Relaxed point defects in ScO2Li2F (Pmmn)

Each is one defect in a periodic cell, named by the atoms that it adds and removes. Nearby atoms may have rearranged, and its site needn't be the most stable one. Unless it was free, the lattice is the bulk crystal's, which may come from another functional.

One O vacancy (F16Li32O31Sc16, charge +2), relaxed in r2SCAN:
95
Lattice="6.1291 8.2376 0 6.1291 -8.2376 0 6.1291 0 -9.0887" pbc="T T T"
O 13.023 3.089 -8.614
O 9.961 -5.148 -8.465
O 13.024 -5.148 -8.489
O 6.895 -1.029 -8.492
O 9.958 -1.03 -8.493
O 13.025 -1.032 -8.492
O 16.088 -1.03 -8.493
O 9.956 3.09 -8.468
Sc 13.025 1.007 -8.164
Sc 13.023 5.169 -8.164
Sc 9.977 -3.053 -8.109
Sc 13.023 -3.086 -8.129
Sc 6.896 1.028 -8.129
Sc 9.942 0.995 -8.11
Sc 16.104 0.994 -8.109
Sc 9.943 5.185 -8.108
O 8.415 -3.093 -6.803
O 11.49 -3.094 -6.765
O 5.361 1.034 -6.766
O 8.43 1.034 -6.765
O 11.504 1.032 -6.803
O 14.544 1.033 -6.801
O 8.43 5.143 -6.767
O 11.504 5.145 -6.801
Li 8.429 -5.148 -6.486
Li 11.504 -5.149 -6.524
Li 5.395 -1.023 -6.485
Li 8.395 -1.023 -6.485
Li 11.525 -1.037 -6.486
Li 14.524 -1.037 -6.486
Li 8.415 3.089 -6.524
Li 11.489 3.089 -6.485
Li 9.905 -7.224 -5.291
F 9.923 -5.149 -5.278
Li 6.895 -3.094 -5.313
Li 9.904 -3.074 -5.291
Li 13.024 -3.134 -5.261
Li 10.013 1.013 -5.29
Li 13.023 1.033 -5.312
Li 6.894 1.074 -5.26
F 9.994 3.089 -5.278
F 13.024 3.089 -5.265
Li 10.009 5.164 -5.289
F 6.894 -1.024 -5.227
F 9.96 -1.03 -5.242
F 13.024 -1.036 -5.227
F 6.895 3.088 -5.182
F 9.96 7.208 -5.242
Li 5.085 3.089 -3.951
Li 8.702 3.089 -3.951
F 8.45 -7.188 -3.858
F 5.339 -3.11 -3.858
F 8.45 -3.11 -3.859
F 11.468 1.05 -3.858
Li 8.375 -5.149 -3.837
F 11.556 -3.194 -3.767
Li 5.332 -1.099 -3.825
Li 8.458 -1.097 -3.826
Li 11.46 -0.961 -3.825
F 5.427 1.134 -3.767
F 8.365 1.131 -3.769
Li 11.542 3.089 -3.837
F 8.365 5.045 -3.768
Li 8.46 7.277 -3.826
Li 6.894 -3.091 -2.633
Li 6.895 0.748 -2.642
Li 13.023 1.031 -2.634
Li 6.896 5.429 -2.642
Li 9.996 -3.094 -2.546
Li 3.867 1.034 -2.546
Li 9.922 1.033 -2.546
Li 9.922 5.144 -2.546
O 6.894 -5.149 -2.339
O 6.894 -1.1 -2.326
O 3.829 -1.03 -2.328
O 9.958 -1.03 -2.329
O 13.023 -0.96 -2.326
O 3.868 3.089 -2.299
O 9.92 3.089 -2.3
Sc 8.395 -5.15 -0.979
Sc 5.392 -5.148 -0.979
Sc 5.359 -1.054 -0.971
Sc 8.431 -1.055 -0.973
Sc 2.301 -1.007 -0.973
Sc 11.487 -1.006 -0.973
Sc 5.209 3.088 -0.8
Sc 8.578 3.087 -0.801
O 5.378 1.04 -0.669
O 8.413 1.038 -0.669
O 5.377 5.137 -0.668
O 8.413 5.137 -0.667
O 5.35 -3.101 -0.602
O 8.44 -3.103 -0.602
O 2.309 1.042 -0.602
O 11.48 1.042 -0.602

One O vacancy (F16Li32O31Sc16), loosely relaxed in r2SCAN:
95
Lattice="6.1291 8.2376 0 6.1291 -8.2376 0 6.1291 0 -9.0887" pbc="T T T"
O 9.948 -5.149 -8.486
O 6.896 -1.026 -8.484
O 9.961 -1.028 -8.474
O 13.021 -1.031 -8.484
O 16.09 -1.031 -8.476
O 9.97 3.088 -8.488
O 13.024 3.09 -8.474
Sc 9.964 -3.094 -8.137
Sc 13.027 -3.09 -8.124
Sc 6.894 1.035 -8.124
Sc 9.959 1.037 -8.135
Sc 13.026 1.027 -8.138
Sc 16.093 1.035 -8.136
Sc 9.958 5.141 -8.133
Sc 13.024 5.153 -8.138
O 8.429 -3.087 -6.784
O 11.494 -3.109 -6.774
O 5.364 1.05 -6.774
O 11.494 1.028 -6.783
O 14.558 1.031 -6.783
O 8.428 1.052 -6.775
O 8.428 5.13 -6.775
O 11.494 5.149 -6.783
Li 8.42 -5.147 -6.528
Li 11.467 -5.149 -6.454
Li 5.363 -1.031 -6.517
Li 8.432 -1.03 -6.517
Li 11.49 -1.028 -6.516
Li 14.56 -1.026 -6.517
Li 8.454 3.092 -6.454
Li 11.502 3.089 -6.528
Li 9.953 -7.209 -5.28
Li 6.897 -3.088 -5.284
Li 9.954 -3.086 -5.281
Li 13.024 -3.091 -5.273
F 6.897 -1.031 -5.255
F 9.96 -1.028 -5.255
F 13.025 -1.027 -5.254
Li 6.898 1.033 -5.274
Li 9.965 1.028 -5.281
Li 13.024 1.03 -5.284
F 13.025 3.09 -5.256
Li 9.967 5.151 -5.281
F 9.961 7.209 -5.257
F 9.947 -5.148 -5.245
F 6.895 3.089 -5.215
F 9.975 3.09 -5.244
F 8.431 -7.208 -3.844
Li 8.432 -5.148 -3.832
F 5.358 -3.089 -3.845
F 8.431 -3.088 -3.845
F 11.498 -3.082 -3.846
Li 5.366 -1.032 -3.812
Li 8.424 -1.033 -3.811
Li 11.495 -1.026 -3.811
F 5.367 1.023 -3.846
F 8.422 1.023 -3.845
F 11.489 1.029 -3.845
Li 5.38 3.089 -3.797
Li 8.409 3.091 -3.799
Li 11.488 3.089 -3.831
F 8.423 5.157 -3.845
Li 8.423 7.212 -3.812
Li 6.894 -3.095 -2.578
Li 9.977 -3.083 -2.591
Li 3.847 1.024 -2.59
Li 6.894 1.022 -2.573
Li 9.943 1.024 -2.591
Li 13.024 1.036 -2.576
Li 6.895 5.156 -2.573
Li 9.943 5.155 -2.59
O 6.897 -5.148 -2.324
O 9.982 -5.148 -2.335
O 3.83 -1.03 -2.313
O 6.893 -1.038 -2.313
O 9.959 -1.03 -2.311
O 13.026 -1.02 -2.313
O 6.896 3.09 -2.315
O 9.932 3.09 -2.336
Sc 5.344 -5.149 -0.994
Sc 8.446 -5.146 -0.993
Sc 2.299 -1.018 -0.957
Sc 5.362 -1.039 -0.958
Sc 8.425 -1.037 -0.957
Sc 11.494 -1.023 -0.959
Sc 5.363 3.087 -0.961
Sc 8.426 3.093 -0.959
O 5.372 -3.104 -0.607
O 8.423 -3.106 -0.608
O 5.363 1.023 -0.62
O 8.429 1.029 -0.622
O 11.5 1.044 -0.608
O 2.293 1.051 -0.607
O 5.362 5.151 -0.62
O 8.429 5.156 -0.62

One O vacancy (F16Li32O31Sc16, charge -1, atomic moments summing to 0.8 μB), loosely relaxed in r2SCAN:
95
Lattice="6.1291 8.2376 0 6.1291 -8.2376 0 6.1291 0 -9.0887" pbc="T T T"
O 9.953 -5.147 -8.462
O 6.896 -1.019 -8.466
O 13.024 -1.018 -8.47
O 9.967 3.089 -8.462
O 13.025 3.096 -8.465
O 9.962 -1.033 -8.443
O 16.086 -1.032 -8.444
Sc 6.894 1.071 -8.168
Sc 9.972 -3.095 -8.144
Sc 13.024 -3.079 -8.126
Sc 9.953 1.036 -8.145
Sc 13.026 1.039 -8.142
Sc 16.098 1.038 -8.145
Sc 9.95 5.141 -8.145
Sc 13.023 5.158 -8.145
O 8.428 -3.084 -6.785
O 11.497 -3.101 -6.769
O 11.494 1.034 -6.782
O 14.556 1.035 -6.783
O 5.365 1.059 -6.784
O 8.427 1.059 -6.784
O 8.425 5.137 -6.77
O 11.492 5.154 -6.783
Li 5.368 -1.015 -6.553
Li 8.424 -1.015 -6.553
Li 8.424 -5.144 -6.543
Li 11.457 -5.146 -6.474
Li 11.488 -1.023 -6.542
Li 14.562 -1.023 -6.542
Li 8.463 3.092 -6.475
Li 11.497 3.093 -6.543
Li 9.953 -7.205 -5.292
Li 6.896 -3.082 -5.299
Li 9.948 -3.078 -5.289
Li 13.025 -3.089 -5.282
F 6.896 -1.022 -5.256
F 9.959 -1.022 -5.257
F 13.025 -1.027 -5.254
Li 6.896 1.04 -5.304
Li 9.965 1.033 -5.292
Li 13.024 1.033 -5.299
F 13.025 3.096 -5.263
Li 9.971 5.16 -5.288
F 9.963 7.215 -5.258
F 9.947 -5.141 -5.241
F 6.897 3.096 -5.211
F 9.974 3.097 -5.242
F 8.429 -7.208 -3.851
F 5.358 -3.077 -3.851
F 8.431 -3.076 -3.852
F 11.489 1.029 -3.851
Li 8.431 -5.142 -3.806
F 11.492 -3.078 -3.837
Li 5.361 -1.023 -3.812
Li 8.429 -1.023 -3.811
Li 11.49 -1.024 -3.807
F 5.363 1.028 -3.841
F 8.426 1.029 -3.841
Li 5.368 3.093 -3.789
Li 8.422 3.093 -3.789
Li 11.487 3.096 -3.807
F 8.426 5.159 -3.837
Li 8.428 7.214 -3.807
Li 6.894 -3.087 -2.586
Li 9.955 -3.093 -2.561
Li 3.826 1.037 -2.561
Li 6.894 1.033 -2.57
Li 9.963 1.037 -2.561
Li 13.023 1.048 -2.582
Li 9.962 5.145 -2.561
Li 6.894 5.158 -2.565
O 9.973 -5.152 -2.33
O 6.894 -5.125 -2.349
O 3.832 -1.031 -2.318
O 6.895 -1.03 -2.32
O 9.958 -1.031 -2.317
O 13.024 -1.013 -2.318
O 6.895 3.098 -2.317
O 9.946 3.086 -2.33
Sc 5.365 -1.037 -0.95
Sc 8.424 -1.037 -0.95
Sc 5.352 3.095 -0.964
Sc 8.44 3.094 -0.964
Sc 5.397 -5.145 -0.939
Sc 8.393 -5.144 -0.939
Sc 2.296 -1.015 -0.949
Sc 11.495 -1.015 -0.948
O 5.355 -3.082 -0.611
O 8.435 -3.081 -0.61
O 2.331 1.027 -0.624
O 5.367 1.035 -0.623
O 8.426 1.035 -0.623
O 11.46 1.028 -0.627
O 5.359 5.153 -0.62
O 8.432 5.152 -0.618

One O vacancy (F16Li32O31Sc16, charge +1, atomic moments summing to 0.4 μB), loosely relaxed in r2SCAN:
95
Lattice="6.1291 8.2376 0 6.1291 -8.2376 0 6.1291 0 -9.0887" pbc="T T T"
O 9.948 -5.15 -8.483
O 13.02 -5.149 -8.491
O 6.89 -1.025 -8.486
O 9.957 -1.03 -8.486
O 13.019 -1.036 -8.487
O 16.087 -1.032 -8.486
O 9.967 3.089 -8.487
O 13.019 3.088 -8.514
Sc 9.96 -3.075 -8.128
Sc 13.021 -3.091 -8.136
Sc 6.886 1.031 -8.136
Sc 9.956 1.018 -8.127
Sc 13.016 1.015 -8.145
Sc 16.094 1.013 -8.128
Sc 9.951 5.159 -8.127
Sc 13.02 5.161 -8.145
O 8.42 -3.087 -6.789
O 11.487 -3.096 -6.779
O 5.357 1.035 -6.778
O 8.424 1.035 -6.781
O 11.494 1.026 -6.787
O 14.549 1.026 -6.788
O 8.424 5.141 -6.78
O 11.494 5.15 -6.787
Li 8.417 -5.149 -6.512
Li 11.5 -5.15 -6.526
Li 5.375 -1.024 -6.504
Li 8.409 -1.023 -6.505
Li 11.504 -1.037 -6.505
Li 14.538 -1.038 -6.506
Li 8.412 3.088 -6.525
Li 11.495 3.088 -6.51
Li 9.926 -7.225 -5.288
F 9.935 -5.15 -5.27
Li 6.893 -3.086 -5.294
Li 9.924 -3.074 -5.289
Li 13.018 -3.113 -5.275
Li 9.985 1.014 -5.29
Li 13.022 1.024 -5.293
Li 6.89 1.052 -5.274
F 9.975 3.088 -5.267
F 13.02 3.088 -5.256
Li 9.983 5.163 -5.29
F 6.892 -1.027 -5.244
F 9.956 -1.03 -5.249
F 13.021 -1.034 -5.245
F 6.893 3.088 -5.211
F 9.956 7.207 -5.249
F 8.433 -7.2 -3.852
F 5.348 -3.099 -3.852
F 8.433 -3.099 -3.852
F 11.477 1.037 -3.853
Li 5.156 3.088 -3.921
Li 8.623 3.089 -3.921
Li 8.385 -5.15 -3.832
F 11.51 -3.128 -3.821
Li 5.341 -1.059 -3.823
Li 8.439 -1.057 -3.823
Li 11.47 -1.002 -3.823
F 5.381 1.067 -3.819
F 8.399 1.066 -3.82
Li 11.525 3.088 -3.83
F 8.401 5.11 -3.82
Li 8.44 7.235 -3.824
Li 6.89 -3.088 -2.604
Li 9.971 -3.088 -2.565
Li 6.89 0.861 -2.613
Li 3.842 1.027 -2.563
Li 9.938 1.028 -2.566
Li 13.02 1.025 -2.604
Li 9.94 5.148 -2.566
Li 6.889 5.314 -2.616
O 6.892 -5.15 -2.332
O 6.89 -1.06 -2.321
O 3.826 -1.032 -2.323
O 9.956 -1.03 -2.322
O 13.02 -1.003 -2.322
O 3.859 3.089 -2.314
O 9.92 3.088 -2.312
Sc 5.369 -5.15 -0.978
Sc 8.415 -5.15 -0.975
Sc 2.298 -1.014 -0.966
Sc 5.355 -1.045 -0.967
Sc 8.428 -1.047 -0.966
Sc 11.484 -1.018 -0.968
Sc 5.299 3.088 -0.891
Sc 8.483 3.089 -0.888
O 5.352 -3.097 -0.613
O 8.429 -3.098 -0.615
O 2.299 1.037 -0.611
O 5.367 1.031 -0.644
O 8.417 1.032 -0.64
O 11.481 1.034 -0.617
O 5.368 5.145 -0.641
O 8.416 5.146 -0.642
